Computed properties of YH2F (P4/mmm)

The formula and the starting structure were drawn at random, so another structure may well be more stable.

How was it computed?
Structure relaxed by PBEsol in the program ABINIT. Also run on that structure: the hybrid HSE06@PBE (GPAW) and r2SCAN (Quantum ESPRESSO). Relaxed separately: the machine-learned potential PET-MAD-S 1.6.

Computing times, on virtual CPUs of a shared server
Method | k-points | One run
PBEsol (ABINIT) | 7×7×7 | 2.9 min on 2 CPUs
r2SCAN (Quantum ESPRESSO) | 7×7×7 | not given
HSE06@PBE (GPAW) | 4×4×4 | not given
PET-MAD-S 1.6 | n/a | under 1 s on 1 CPU
One run is the wall time to compute the 4-atom cell from scratch, at fixed geometry with those k-points, plus any analysis of its bands, orbitals and charges, which differs between methods.

A machine-learned potential finds that this structure, once disturbed, distorts and gains at least 166 meV per atom.

Where are the atoms?
The crystal is tetragonal (P4/mmm). Its primitive cell in POSCAR format:
YH2F
1.0
4.2388 0 0
0 4.2388 0
0 0 4.2992
H F Y
2 1 1
Direct
0.5 0 0.5
0 0.5 0.5
0.5 0.5 0
0.5 0.5 0.5

Y has 2 F at 2.15 and 4 H at 2.12 Å.

What is known of its stability?
At 0 K, PBEsol finds it unstable, with imaginary vibration at the zone centre (down to 231i cm⁻¹).

What does the calculation predict?
Property | Method and value
Band gap (eV) | PBEsol gives 2.31, HSE06@PBE gives 3.76, r2SCAN gives 2.96
Formation energy (eV/atom) | PBEsol gives −1.513, PET-MAD-S 1.6 gives −1.651
Volume per atom (Å³) | PBEsol gives 19.31, PET-MAD-S 1.6 gives 19.63
Bulk modulus (GPa) | PET-MAD-S 1.6 gives 49
Harmonic-mean electron mass (m_e) | PBEsol gives 0.771, r2SCAN gives 0.748
Shear modulus (GPa) | PET-MAD-S 1.6 gives 21
Highest TO phonon at Γ (cm⁻¹) | PBEsol gives 1394, PET-MAD-S 1.6 gives 1383

In PBEsol the gap is nearly direct; the valence edge is mainly H s and Y p; the conduction edge is mainly Y d.